Relaxed structures from a DFT study of an adlayer of CN on Ni-terminated δ-Ni2Si(100) (axes b < a < c)

They can include metastable forms and reference structures, such as a clean host or a free molecule. Learned potentials proposed many of the starting structures, and made any amorphous part.

A slab (C7N7Ni48Si24), relaxed in rev-vdW-DF2 with the first 32 atoms held:
86
Lattice="10.2355 0 0 -0.551 10.2207 0 0 0 22.5" pbc="T T F"
Ni 0.311 1.679 6
Ni 7.85 4.234 6
Ni 5.154 6.789 6
Ni 2.457 9.344 6
Ni 4.737 0.949 6.646
Ni 2.041 3.504 6.646
Ni 9.58 6.059 6.646
Ni 6.883 8.614 6.646
Si 9.008 0.055 6.872
Si 6.311 2.61 6.872
Si 3.615 5.165 6.872
Si 0.918 7.72 6.872
Si 2.542 1.332 7.232
Si -0.155 3.887 7.232
Si 7.384 6.443 7.232
Si 4.687 8.998 7.232
Ni 8.507 2.226 7.459
Ni 5.81 4.782 7.459
Ni 3.114 7.337 7.459
Ni 0.417 9.892 7.459
Ni 6.777 0.401 8.104
Ni 4.081 2.956 8.104
Ni 1.384 5.511 8.104
Ni 8.923 8.067 8.104
Ni 0.762 2.154 8.508
Ni 8.3 4.709 8.508
Ni 5.604 7.264 8.508
Ni 2.907 9.819 8.508
Ni 9.268 0.329 9.154
Ni 6.571 2.884 9.154
Ni 3.874 5.439 9.154
Ni 1.178 7.994 9.154
Si 4.984 1.212 9.334
Si 2.291 3.767 9.352
Si 9.833 6.327 9.404
Si 7.132 8.878 9.361
Si 8.742 2.484 9.778
Si 6.055 5.032 9.777
Si 3.357 7.59 9.77
Si 0.649 10.143 9.773
Ni 2.775 1.591 9.941
Ni 0.089 4.151 9.946
Ni 7.637 6.699 9.95
Ni 4.933 9.252 9.939
Ni 7.189 0.868 10.578
Ni 4.524 3.393 10.577
Ni 1.813 5.958 10.57
Ni 9.334 8.514 10.606
Ni 0.371 1.756 10.986
Ni 7.937 4.323 10.986
Ni 5.236 6.859 10.982
Ni 2.52 9.417 10.973
Ni 4.715 0.943 11.607
Ni 2.042 3.476 11.63
Ni 6.846 8.631 11.643
Ni 9.574 6.082 11.745
Si 0.937 7.733 11.83
Si 8.991 0.056 11.894
Si 3.614 5.157 11.868
Si 6.241 2.547 12.033
Si 2.622 1.339 12.316
Ni 8.45 2.198 12.27
Si -0.134 3.884 12.288
Ni 5.783 4.734 12.267
Si 7.377 6.497 12.294
Ni 3.088 7.301 12.261
Si 4.676 9.095 12.312
Ni 0.379 9.854 12.268
Ni 6.755 0.469 13.039
Ni 4.12 2.968 13.041
Ni 1.409 5.455 13.047
Ni 8.806 8.159 13.157
C 1.841 0.604 13.856
C 9.375 3.155 13.866
C 6.696 5.709 13.86
C 3.992 8.276 13.855
C 0.087 6.352 13.972
C 2.343 4.27 14.112
C 7.514 9.04 14.131
N 6.031 4.915 14.444
N 0.564 10.091 14.446
N 8.63 2.439 14.452
N 3.305 7.519 14.46
N 3.079 3.459 14.587
N 9.564 7.018 14.61
N 6.668 9.711 14.641

A slab (C7N7Ni48Si24), relaxed in rev-vdW-DF2 with the first 32 atoms held:
86
Lattice="10.2355 0 0 -0.551 10.2207 0 0 0 22.5" pbc="T T F"
Ni 0.311 1.679 6
Ni 7.85 4.234 6
Ni 5.154 6.789 6
Ni 2.457 9.344 6
Ni 4.737 0.949 6.646
Ni 2.041 3.504 6.646
Ni 9.58 6.059 6.646
Ni 6.883 8.614 6.646
Si 9.008 0.055 6.872
Si 6.311 2.61 6.872
Si 3.615 5.165 6.872
Si 0.918 7.72 6.872
Si 2.542 1.332 7.232
Si -0.155 3.887 7.232
Si 7.384 6.443 7.232
Si 4.687 8.998 7.232
Ni 8.507 2.226 7.459
Ni 5.81 4.782 7.459
Ni 3.114 7.337 7.459
Ni 0.417 9.892 7.459
Ni 6.777 0.401 8.104
Ni 4.081 2.956 8.104
Ni 1.384 5.511 8.104
Ni 8.923 8.067 8.104
Ni 0.762 2.154 8.508
Ni 8.3 4.709 8.508
Ni 5.604 7.264 8.508
Ni 2.907 9.819 8.508
Ni 9.268 0.329 9.154
Ni 6.571 2.884 9.154
Ni 3.874 5.439 9.154
Ni 1.178 7.994 9.154
Si 4.989 1.212 9.342
Si 2.295 3.768 9.369
Si 9.832 6.333 9.388
Si 7.135 8.883 9.359
Si 8.736 2.489 9.765
Si 6.042 5.036 9.777
Si 3.361 7.575 9.768
Si 0.658 10.136 9.758
Ni 2.775 1.586 9.942
Ni 0.084 4.149 9.934
Ni 4.935 9.252 9.945
Ni 7.635 6.704 9.952
Ni 7.214 0.875 10.586
Ni 4.53 3.381 10.586
Ni 1.798 5.965 10.582
Ni 9.344 8.542 10.614
Ni 0.351 1.731 10.97
Ni 7.895 4.33 10.983
Ni 5.229 6.855 11.001
Ni 2.535 9.367 10.969
Ni 4.715 0.914 11.605
Ni 1.997 3.441 11.635
Ni 6.863 8.638 11.634
Ni 9.545 6.084 11.697
Si 3.574 5.112 11.881
Si 0.912 7.712 11.908
Si 9.008 0.072 11.991
Si 6.228 2.534 12.092
Si 2.588 1.259 12.293
Ni 8.461 2.234 12.268
Si 10.022 3.865 12.25
Ni 5.743 4.718 12.304
Si 7.369 6.511 12.299
Ni 3.068 7.253 12.3
Si 4.697 9.069 12.32
Ni 0.425 9.875 12.258
Ni 6.774 0.47 13.036
Ni 4.049 2.885 13.033
Ni 1.312 5.394 13.058
Ni 8.835 8.188 13.163
C 1.606 0.196 13.921
C 9.046 2.843 13.923
C 6.691 5.725 13.858
C 4.013 8.249 13.857
C 2.303 4.244 14.109
C 0.112 6.361 14.062
C 7.575 9.096 14.161
N 6.021 4.943 14.452
N 3.333 7.479 14.455
N 3.078 3.468 14.577
N 9.612 7.098 14.64
N 6.736 9.78 14.664
N 2.039 0.491 14.978
N 9.433 3.274 14.95

A slab (C7N7Ni48Si24), relaxed in rev-vdW-DF2 with the first 32 atoms held:
86
Lattice="10.2355 0 0 -0.551 10.2207 0 0 0 22.5" pbc="T T F"
Ni 0.311 1.679 6
Ni 7.85 4.234 6
Ni 5.154 6.789 6
Ni 2.457 9.344 6
Ni 4.737 0.949 6.646
Ni 2.041 3.504 6.646
Ni 9.58 6.059 6.646
Ni 6.883 8.614 6.646
Si 9.008 0.055 6.872
Si 6.311 2.61 6.872
Si 3.615 5.165 6.872
Si 0.918 7.72 6.872
Si 2.542 1.332 7.232
Si -0.155 3.887 7.232
Si 7.384 6.443 7.232
Si 4.687 8.998 7.232
Ni 8.507 2.226 7.459
Ni 5.81 4.782 7.459
Ni 3.114 7.337 7.459
Ni 0.417 9.892 7.459
Ni 6.777 0.401 8.104
Ni 4.081 2.956 8.104
Ni 1.384 5.511 8.104
Ni 8.923 8.067 8.104
Ni 0.762 2.154 8.508
Ni 8.3 4.709 8.508
Ni 5.604 7.264 8.508
Ni 2.907 9.819 8.508
Ni 9.268 0.329 9.154
Ni 6.571 2.884 9.154
Ni 3.874 5.439 9.154
Ni 1.178 7.994 9.154
Si 4.996 1.208 9.35
Si 9.829 6.32 9.343
Si 7.13 8.874 9.326
Si 2.293 3.781 9.381
Si 8.747 2.489 9.773
Si 6.043 5.024 9.779
Si 3.363 7.59 9.772
Si 0.659 10.155 9.757
Ni 2.787 1.603 9.9
Ni 7.631 6.693 9.938
Ni 0.098 4.14 9.961
Ni 4.926 9.252 9.958
Ni 7.223 0.845 10.57
Ni 4.491 3.38 10.613
Ni 1.804 5.984 10.569
Ni 9.364 8.536 10.572
Ni 0.362 1.721 11.013
Ni 7.921 4.329 10.988
Ni 5.252 6.859 10.984
Ni 2.474 9.406 11
Ni 4.745 0.877 11.613
Ni 9.568 6.101 11.618
Ni 6.948 8.614 11.603
Ni 2.039 3.486 11.693
Si 3.606 5.168 11.826
Si 6.27 2.567 11.903
Si 0.927 7.735 11.93
Si 9.007 0.036 12.001
Si 2.532 1.266 12.18
Ni 8.45 2.206 12.255
Si -0.174 3.939 12.288
Ni 5.745 4.71 12.284
Si 7.429 6.558 12.331
Ni 3.107 7.303 12.258
Si 4.853 8.968 12.32
Ni 0.429 9.886 12.382
Ni 6.868 0.392 13.035
Ni 1.341 5.525 13.036
Ni 8.989 8.167 13.123
Ni 4.042 2.717 13.159
C 6.695 5.713 13.829
C 9.334 3.196 13.852
C 4.061 8.236 13.851
C 2.268 4.243 13.981
C 5.061 1.532 14.128
C 0.067 6.306 14.122
C -0.263 9.815 14.128
N 8.59 2.462 14.419
N 5.991 4.958 14.419
N 3.337 7.511 14.451
N 5.828 0.758 14.616
N 2.919 3.469 14.613
N 9.417 6.926 14.616
N 9.661 10.083 15.232

A slab (C8N8Ni48Si24), relaxed in rev-vdW-DF2 with the first 32 atoms held:
88
Lattice="10.2355 0 0 -0.551 10.2207 0 0 0 22.5" pbc="T T F"
Ni 0.311 1.679 6
Ni 7.85 4.234 6
Ni 5.154 6.789 6
Ni 2.457 9.344 6
Ni 4.737 0.949 6.646
Ni 2.041 3.504 6.646
Ni 9.58 6.059 6.646
Ni 6.883 8.614 6.646
Si 9.008 0.055 6.872
Si 6.311 2.61 6.872
Si 3.615 5.165 6.872
Si 0.918 7.72 6.872
Si 2.542 1.332 7.232
Si -0.155 3.887 7.232
Si 7.384 6.443 7.232
Si 4.687 8.998 7.232
Ni 8.507 2.226 7.459
Ni 5.81 4.782 7.459
Ni 3.114 7.337 7.459
Ni 0.417 9.892 7.459
Ni 6.777 0.401 8.104
Ni 4.081 2.956 8.104
Ni 1.384 5.511 8.104
Ni 8.923 8.067 8.104
Ni 0.762 2.154 8.508
Ni 8.3 4.709 8.508
Ni 5.604 7.264 8.508
Ni 2.907 9.819 8.508
Ni 9.268 0.329 9.154
Ni 6.571 2.884 9.154
Ni 3.874 5.439 9.154
Ni 1.178 7.994 9.154
Si 4.986 1.216 9.382
Si 2.289 3.771 9.382
Si 9.828 6.326 9.381
Si 7.132 8.881 9.382
Si 8.746 2.482 9.766
Si 6.049 5.037 9.766
Si 3.352 7.593 9.766
Si 0.656 10.148 9.766
Ni 2.785 1.593 9.947
Ni 0.089 4.149 9.947
Ni 7.628 6.704 9.947
Ni 4.931 9.259 9.947
Ni 7.199 0.852 10.584
Ni 4.503 3.407 10.584
Ni 1.806 5.962 10.584
Ni 9.345 8.517 10.584
Ni 0.387 1.759 10.979
Ni 7.926 4.314 10.979
Ni 5.229 6.869 10.979
Ni 2.533 9.424 10.979
Ni 4.697 0.972 11.7
Ni 2 3.527 11.701
Ni 9.539 6.082 11.7
Ni 6.843 8.638 11.701
Si 9.005 0.056 11.862
Si 6.308 2.611 11.862
Si 3.611 5.166 11.862
Si 0.915 7.721 11.863
Si 2.517 1.367 12.279
Ni 8.464 2.181 12.269
Si -0.18 3.922 12.279
Ni 5.768 4.736 12.269
Si 7.359 6.477 12.279
Ni 3.071 7.291 12.27
Si 4.663 9.032 12.279
Ni 0.374 9.847 12.269
Ni 6.695 0.462 13.084
Ni 3.998 3.018 13.084
Ni 1.301 5.573 13.084
Ni 8.841 8.128 13.084
C 1.839 0.609 13.859
C 9.376 3.165 13.859
C 6.679 5.721 13.859
C 3.984 8.275 13.859
C 5.343 1.34 13.967
C 2.646 3.895 13.967
C -0.051 6.451 13.968
C 7.488 9.005 13.966
N 8.673 2.404 14.44
N 5.977 4.959 14.44
N 3.279 7.515 14.44
N 0.582 10.07 14.44
N 4.586 1.934 14.678
N 1.89 4.49 14.678
N 9.429 7.046 14.678
N 6.732 9.6 14.678

A slab (C8N8Ni48Si24), relaxed in rev-vdW-DF2 with the first 32 atoms held:
88
Lattice="10.2355 0 0 -0.551 10.2207 0 0 0 22.5" pbc="T T F"
Ni 0.311 1.679 6
Ni 7.85 4.234 6
Ni 5.154 6.789 6
Ni 2.457 9.344 6
Ni 4.737 0.949 6.646
Ni 2.041 3.504 6.646
Ni 9.58 6.059 6.646
Ni 6.883 8.614 6.646
Si 9.008 0.055 6.872
Si 6.311 2.61 6.872
Si 3.615 5.165 6.872
Si 0.918 7.72 6.872
Si 2.542 1.332 7.232
Si -0.155 3.887 7.232
Si 7.384 6.443 7.232
Si 4.687 8.998 7.232
Ni 8.507 2.226 7.459
Ni 5.81 4.782 7.459
Ni 3.114 7.337 7.459
Ni 0.417 9.892 7.459
Ni 6.777 0.401 8.104
Ni 4.081 2.956 8.104
Ni 1.384 5.511 8.104
Ni 8.923 8.067 8.104
Ni 0.762 2.154 8.508
Ni 8.3 4.709 8.508
Ni 5.604 7.264 8.508
Ni 2.907 9.819 8.508
Ni 9.268 0.329 9.154
Ni 6.571 2.884 9.154
Ni 3.874 5.439 9.154
Ni 1.178 7.994 9.154
Si 4.987 1.214 9.357
Si 2.294 3.771 9.415
Si 9.826 6.327 9.356
Si 7.135 8.885 9.406
Si 8.75 2.484 9.751
Si 6.039 5.044 9.761
Si 3.351 7.591 9.767
Si 0.658 10.14 9.766
Ni 0.091 4.146 9.942
Ni 7.622 6.706 9.949
Ni 4.938 9.261 9.95
Ni 2.783 1.593 9.952
Ni 7.208 0.87 10.59
Ni 4.522 3.391 10.578
Ni 1.789 5.965 10.597
Ni 9.344 8.522 10.587
Ni 0.409 1.752 10.975
Ni 7.893 4.31 10.962
Ni 5.229 6.892 10.992
Ni 2.527 9.401 10.983
Ni 4.707 0.951 11.645
Ni 9.516 6.058 11.636
Ni 1.988 3.527 11.772
Si 3.623 5.173 11.794
Ni 6.849 8.662 11.755
Si 9.027 0.085 11.857
Si 6.298 2.594 11.949
Si 0.874 7.679 11.934
Ni 8.491 2.218 12.247
Si 2.545 1.347 12.281
Si 9.997 3.891 12.258
Ni 5.763 4.742 12.266
Si 7.36 6.482 12.283
Ni 3.041 7.267 12.3
Si 4.655 9.035 12.286
Ni 0.386 9.833 12.273
Ni 6.694 0.502 13.104
Ni 4.032 2.996 13.058
Ni 1.194 5.516 13.122
Ni 8.864 8.108 13.074
C 1.853 0.602 13.86
C 9.031 2.85 13.911
C 2.604 3.875 13.857
C 6.673 5.724 13.858
C 3.982 8.271 13.862
C 7.465 9.011 13.886
C 5.408 1.386 14.069
C -0.03 6.452 14.108
N 5.953 4.967 14.424
N 3.283 7.509 14.447
N 0.584 10.069 14.433
N 4.587 1.983 14.699
N 1.977 4.489 14.674
N 9.414 7.104 14.718
N 6.806 9.631 14.673
N 9.349 3.265 14.968

A slab (C8N8Ni48Si24), relaxed in rev-vdW-DF2 with the first 32 atoms held:
88
Lattice="10.2355 0 0 -0.551 10.2207 0 0 0 22.5" pbc="T T F"
Ni 0.311 1.679 6
Ni 7.85 4.234 6
Ni 5.154 6.789 6
Ni 2.457 9.344 6
Ni 4.737 0.949 6.646
Ni 2.041 3.504 6.646
Ni 9.58 6.059 6.646
Ni 6.883 8.614 6.646
Si 9.008 0.055 6.872
Si 6.311 2.61 6.872
Si 3.615 5.165 6.872
Si 0.918 7.72 6.872
Si 2.542 1.332 7.232
Si -0.155 3.887 7.232
Si 7.384 6.443 7.232
Si 4.687 8.998 7.232
Ni 8.507 2.226 7.459
Ni 5.81 4.782 7.459
Ni 3.114 7.337 7.459
Ni 0.417 9.892 7.459
Ni 6.777 0.401 8.104
Ni 4.081 2.956 8.104
Ni 1.384 5.511 8.104
Ni 8.923 8.067 8.104
Ni 0.762 2.154 8.508
Ni 8.3 4.709 8.508
Ni 5.604 7.264 8.508
Ni 2.907 9.819 8.508
Ni 9.268 0.329 9.154
Ni 6.571 2.884 9.154
Ni 3.874 5.439 9.154
Ni 1.178 7.994 9.154
Si 2.293 3.765 9.349
Si 4.987 1.216 9.367
Si 9.826 6.326 9.421
Si 7.131 8.879 9.367
Si 8.747 2.488 9.769
Si 6.055 5.036 9.768
Si 3.357 7.594 9.764
Si 0.645 10.138 9.768
Ni 2.783 1.584 9.94
Ni 0.094 4.147 9.939
Ni 4.928 9.264 9.949
Ni 7.63 6.705 9.963
Ni 7.219 0.853 10.554
Ni 4.502 3.411 10.581
Ni 1.817 5.949 10.568
Ni 9.319 8.518 10.63
Ni 0.374 1.73 10.981
Ni 7.949 4.34 10.987
Ni 5.226 6.864 10.977
Ni 2.523 9.433 10.984
Ni 2.024 3.476 11.636
Ni 4.695 0.978 11.67
Ni 6.85 8.626 11.665
Si 6.318 2.62 11.828
Ni 9.56 6.102 11.803
Si 0.951 7.741 11.784
Si 8.966 0.043 11.947
Si 3.603 5.138 11.896
Si 2.517 1.34 12.285
Ni 8.468 2.195 12.268
Si -0.145 3.898 12.262
Ni 5.774 4.741 12.264
Si 7.369 6.503 12.304
Ni 3.082 7.284 12.259
Si 4.666 9.027 12.29
Ni 0.343 9.823 12.304
Ni 6.708 0.446 12.984
Ni 1.39 5.5 13.025
Ni 4.001 2.996 13.097
Ni 8.817 8.112 13.267
C -0.064 6.355 13.808
C 1.841 0.582 13.87
C 9.412 3.172 13.854
C 6.665 5.731 13.864
C 3.956 8.276 13.864
C 5.427 1.302 13.984
C 2.699 3.89 14.037
C 7.031 9.522 14.098
N 5.963 4.966 14.44
N 3.242 7.512 14.429
N 0.586 10.036 14.444
N 8.706 2.441 14.467
N 4.655 1.91 14.662
N 1.896 4.491 14.686
N 9.609 6.921 14.7
N 7.655 8.755 14.761

A slab (C8N8Ni48Si24), relaxed in rev-vdW-DF2 with the first 32 atoms held:
88
Lattice="10.2355 0 0 -0.551 10.2207 0 0 0 22.5" pbc="T T F"
Ni 0.311 1.679 6
Ni 7.85 4.234 6
Ni 5.154 6.789 6
Ni 2.457 9.344 6
Ni 4.737 0.949 6.646
Ni 2.041 3.504 6.646
Ni 9.58 6.059 6.646
Ni 6.883 8.614 6.646
Si 9.008 0.055 6.872
Si 6.311 2.61 6.872
Si 3.615 5.165 6.872
Si 0.918 7.72 6.872
Si 2.542 1.332 7.232
Si -0.155 3.887 7.232
Si 7.384 6.443 7.232
Si 4.687 8.998 7.232
Ni 8.507 2.226 7.459
Ni 5.81 4.782 7.459
Ni 3.114 7.337 7.459
Ni 0.417 9.892 7.459
Ni 6.777 0.401 8.104
Ni 4.081 2.956 8.104
Ni 1.384 5.511 8.104
Ni 8.923 8.067 8.104
Ni 0.762 2.154 8.508
Ni 8.3 4.709 8.508
Ni 5.604 7.264 8.508
Ni 2.907 9.819 8.508
Ni 9.268 0.329 9.154
Ni 6.571 2.884 9.154
Ni 3.874 5.439 9.154
Ni 1.178 7.994 9.154
Si 4.986 1.22 9.384
Si 2.295 3.77 9.377
Si 9.828 6.33 9.384
Si 7.137 8.881 9.377
Si 8.747 2.483 9.755
Si 6.043 5.03 9.764
Si 3.354 7.593 9.755
Si 0.649 10.14 9.764
Ni 0.091 4.151 9.936
Ni 4.933 9.261 9.936
Ni 2.78 1.59 9.958
Ni 7.623 6.701 9.958
Ni 7.204 0.858 10.591
Ni 4.507 3.408 10.596
Ni 1.811 5.968 10.591
Ni 9.35 8.518 10.596
Ni 0.387 1.74 10.979
Ni 7.91 4.314 10.973
Ni 5.229 6.85 10.979
Ni 2.517 9.424 10.973
Ni 4.689 0.957 11.687
Ni 1.99 3.523 11.676
Ni 9.531 6.067 11.687
Ni 6.832 8.633 11.676
Si 8.988 0.049 11.916
Si 6.299 2.589 11.926
Si 3.594 5.159 11.916
Si 0.906 7.699 11.927
Si 2.519 1.38 12.294
Ni 8.479 2.201 12.255
Si 10.025 3.876 12.259
Ni 5.769 4.733 12.275
Si 7.361 6.49 12.294
Ni 3.086 7.311 12.255
Si 4.632 8.986 12.259
Ni 0.376 9.843 12.275
Ni 6.658 0.413 13.086
Ni 3.999 3.024 13.1
Ni 1.265 5.524 13.086
Ni 8.841 8.134 13.101
C 1.839 0.61 13.863
C 9.076 2.842 13.897
C 6.681 5.72 13.863
C 3.684 7.951 13.897
C 5.361 1.325 14.013
C 2.74 3.969 14.046
C -0.032 6.436 14.013
C 7.582 9.08 14.046
N 5.989 4.939 14.431
N 0.596 10.049 14.431
N 4.598 1.945 14.691
N 2.033 4.644 14.729
N 9.44 7.056 14.691
N 6.875 9.755 14.73
N 9.449 3.261 14.935
N 4.057 8.37 14.935

A slab (C10N10Ni48Si24), relaxed in rev-vdW-DF2 with the first 32 atoms held:
92
Lattice="10.2355 0 0 -0.551 10.2207 0 0 0 22.5" pbc="T T F"
Ni 0.311 1.679 6
Ni 7.85 4.234 6
Ni 5.154 6.789 6
Ni 2.457 9.344 6
Ni 4.737 0.949 6.646
Ni 2.041 3.504 6.646
Ni 9.58 6.059 6.646
Ni 6.883 8.614 6.646
Si 9.008 0.055 6.872
Si 6.311 2.61 6.872
Si 3.615 5.165 6.872
Si 0.918 7.72 6.872
Si 2.542 1.332 7.232
Si -0.155 3.887 7.232
Si 7.384 6.443 7.232
Si 4.687 8.998 7.232
Ni 8.507 2.226 7.459
Ni 5.81 4.782 7.459
Ni 3.114 7.337 7.459
Ni 0.417 9.892 7.459
Ni 6.777 0.401 8.104
Ni 4.081 2.956 8.104
Ni 1.384 5.511 8.104
Ni 8.923 8.067 8.104
Ni 0.762 2.154 8.508
Ni 8.3 4.709 8.508
Ni 5.604 7.264 8.508
Ni 2.907 9.819 8.508
Ni 9.268 0.329 9.154
Ni 6.571 2.884 9.154
Ni 3.874 5.439 9.154
Ni 1.178 7.994 9.154
Si 4.998 1.208 9.326
Si 2.261 3.783 9.37
Si 9.829 6.303 9.422
Si 7.15 8.889 9.414
Si 8.746 2.523 9.725
Si 6.032 5.059 9.751
Si 3.35 7.593 9.763
Si 0.664 10.131 9.757
Ni 2.792 1.587 9.898
Ni 7.617 6.712 9.957
Ni 4.961 9.267 9.954
Ni 0.074 4.133 10.203
Ni 7.275 0.898 10.625
Ni 4.543 3.36 10.569
Ni 1.711 6.006 10.612
Ni 9.357 8.533 10.602
Ni 0.324 1.748 10.991
Ni 7.79 4.288 10.966
Ni 5.239 6.911 10.995
Ni 2.572 9.429 10.957
Ni 4.803 0.938 11.602
Si 3.633 5.227 11.612
Ni 2.123 3.448 11.67
Ni 9.4 6.143 11.717
Ni 6.855 8.683 11.763
Si 9.053 0.12 11.937
Si 6.347 2.609 11.982
C 0.278 3.305 12.104
Si 2.615 1.224 12.211
Ni 3.027 7.311 12.208
Si 0.805 7.592 12.183
Ni 0.45 9.841 12.223
Ni 5.702 4.731 12.291
Si 4.655 9.045 12.315
Si 7.323 6.483 12.355
Ni 8.557 2.287 12.479
Ni 4.016 2.861 13.047
N 9.9 3.69 13.134
Ni 8.838 8.282 13.143
Ni 6.722 0.567 13.224
C 1.64 0.401 13.818
C 2.703 3.939 13.75
Si 9.829 5.348 13.823
C 7.153 8.783 13.826
C 6.406 5.859 13.872
C 3.866 8.28 13.861
C 5.395 1.414 14.185
C 8.236 1.596 14.247
N 2.21 4.822 14.358
N 5.582 5.182 14.396
Ni 1.454 6.494 14.442
N 3.082 7.59 14.429
N 6.386 9.164 14.661
N 4.587 2.034 14.8
C 0.176 7.705 14.849
N 1.88 0.744 14.922
N 9.492 8.425 15.064
C 8.811 5.106 15.328
N 8.62 1.611 15.358
N 8.255 5.007 16.346

A slab (C10N10Ni48Si24), relaxed in rev-vdW-DF2 with the first 32 atoms held:
92
Lattice="10.2355 0 0 -0.551 10.2207 0 0 0 22.5" pbc="T T F"
Ni 0.311 1.679 6
Ni 7.85 4.234 6
Ni 5.154 6.789 6
Ni 2.457 9.344 6
Ni 4.737 0.949 6.646
Ni 2.041 3.504 6.646
Ni 9.58 6.059 6.646
Ni 6.883 8.614 6.646
Si 9.008 0.055 6.872
Si 6.311 2.61 6.872
Si 3.615 5.165 6.872
Si 0.918 7.72 6.872
Si 2.542 1.332 7.232
Si -0.155 3.887 7.232
Si 7.384 6.443 7.232
Si 4.687 8.998 7.232
Ni 8.507 2.226 7.459
Ni 5.81 4.782 7.459
Ni 3.114 7.337 7.459
Ni 0.417 9.892 7.459
Ni 6.777 0.401 8.104
Ni 4.081 2.956 8.104
Ni 1.384 5.511 8.104
Ni 8.923 8.067 8.104
Ni 0.762 2.154 8.508
Ni 8.3 4.709 8.508
Ni 5.604 7.264 8.508
Ni 2.907 9.819 8.508
Ni 9.268 0.329 9.154
Ni 6.571 2.884 9.154
Ni 3.874 5.439 9.154
Ni 1.178 7.994 9.154
Si 5 1.212 9.325
Si 2.277 3.773 9.401
Si 9.834 6.286 9.399
Si 7.135 8.884 9.389
Si 8.765 2.529 9.746
Si 6.029 5.066 9.746
Si 0.682 10.157 9.669
Si 3.336 7.614 9.785
Ni 2.816 1.571 9.94
Ni 7.627 6.726 9.946
Ni 4.941 9.264 9.958
Ni 0.106 4.12 10.201
Ni 7.217 0.908 10.588
Ni 4.557 3.35 10.571
Ni 1.72 6.014 10.615
Ni 9.415 8.539 10.615
Ni 7.81 4.354 10.945
Ni 0.458 1.699 11.019
Ni 5.239 6.931 10.989
Ni 2.339 9.401 11.073
Ni 4.813 0.88 11.612
Si 3.641 5.221 11.603
Si 9.086 0.123 11.66
Ni 2.162 3.423 11.717
Ni 9.497 6.173 11.683
Ni 6.889 8.686 11.761
Si 6.321 2.604 12.002
C 0.312 3.256 12.128
Ni 3.025 7.29 12.228
Si 0.826 7.767 12.166
Si 2.654 1.195 12.3
Ni 8.553 2.354 12.254
Ni 5.724 4.753 12.26
Si 7.388 6.444 12.318
Si 4.66 9.002 12.316
Ni 0.265 10.03 12.829
Ni 4.109 2.881 13.048
N 9.916 3.673 13.129
Ni 6.859 0.607 13.246
Ni 8.835 8.127 13.166
C 8.711 1.138 13.83
C 2.74 3.894 13.758
Si 9.865 5.346 13.792
C 6.442 5.861 13.836
C 7.129 8.747 13.771
C 3.919 8.217 13.874
C 2.395 0.509 14.042
N 9.778 0.67 14.09
C 5.628 1.565 14.252
N 2.241 4.76 14.386
N 5.578 5.252 14.379
N 3.143 7.508 14.432
Ni 1.508 6.439 14.459
N 6.429 9.176 14.644
N 4.809 2.206 14.83
C 0.189 7.603 14.871
N 2.474 0.06 15.126
N 9.42 8.193 15.118
C 8.833 5.002 15.279
N 8.282 4.712 16.263

A slab (C10N10Ni48Si24), relaxed in rev-vdW-DF2 with the first 32 atoms held:
92
Lattice="10.2355 0 0 -0.551 10.2207 0 0 0 22.5" pbc="T T F"
Ni 0.311 1.679 6
Ni 7.85 4.234 6
Ni 5.154 6.789 6
Ni 2.457 9.344 6
Ni 4.737 0.949 6.646
Ni 2.041 3.504 6.646
Ni 9.58 6.059 6.646
Ni 6.883 8.614 6.646
Si 9.008 0.055 6.872
Si 6.311 2.61 6.872
Si 3.615 5.165 6.872
Si 0.918 7.72 6.872
Si 2.542 1.332 7.232
Si -0.155 3.887 7.232
Si 7.384 6.443 7.232
Si 4.687 8.998 7.232
Ni 8.507 2.226 7.459
Ni 5.81 4.782 7.459
Ni 3.114 7.337 7.459
Ni 0.417 9.892 7.459
Ni 6.777 0.401 8.104
Ni 4.081 2.956 8.104
Ni 1.384 5.511 8.104
Ni 8.923 8.067 8.104
Ni 0.762 2.154 8.508
Ni 8.3 4.709 8.508
Ni 5.604 7.264 8.508
Ni 2.907 9.819 8.508
Ni 9.268 0.329 9.154
Ni 6.571 2.884 9.154
Ni 3.874 5.439 9.154
Ni 1.178 7.994 9.154
Si 4.992 1.218 9.3
Si 9.834 6.307 9.391
Si 7.129 8.888 9.377
Si 2.291 3.759 9.506
Si 8.741 2.558 9.74
Si 0.696 10.118 9.74
Si 6.045 5.049 9.78
Si 3.354 7.587 9.773
Ni 2.813 1.553 9.898
Ni 7.631 6.711 9.936
Ni 4.931 9.282 9.934
Ni 0.092 4.157 10.004
Ni 7.194 0.911 10.558
Ni 4.517 3.373 10.587
Ni 1.764 5.957 10.605
Ni 9.355 8.502 10.568
Ni 0.363 1.712 10.86
Ni 5.277 6.97 10.941
Ni 2.553 9.408 11.043
Ni 7.895 4.419 11.115
Ni 4.786 0.998 11.587
Ni 9.553 6.146 11.726
Ni 6.868 8.755 11.708
Si 9.039 0.116 11.779
Si 3.473 5.038 11.845
Ni 2.24 3.05 11.866
Si 0.948 7.743 11.924
Si 6.342 2.662 11.986
Ni 8.538 2.286 12.114
Ni 5.671 4.857 12.21
Ni 3.116 7.213 12.238
Ni 0.458 9.91 12.216
Si 7.409 6.643 12.28
Si 4.694 9.109 12.277
C 0.589 2.57 12.458
Si 2.886 0.881 12.791
Ni 6.809 0.573 13.102
Ni 4.239 2.958 13.169
Si 9.215 4.479 13.214
Ni 1.265 5.643 13.192
Ni 8.872 8.322 13.156
N 10.001 2.914 13.331
C 6.451 6.009 13.746
C 4.033 8.245 13.787
C -0.217 10.155 13.939
C 2.83 3.795 14.025
C 7.322 8.962 13.958
C 6.01 1.832 14.191
C 0.184 6.656 14.24
N 5.545 5.458 14.284
N 3.39 7.425 14.357
C 3.128 0.516 14.583
N 2.043 4.483 14.594
N 6.513 9.479 14.669
N 9.625 7.363 14.768
N 5.335 2.56 14.852
C 8.468 4.484 14.89
N -0.004 0.359 14.982
N 3.327 0.238 15.699
N 8.11 4.385 15.993
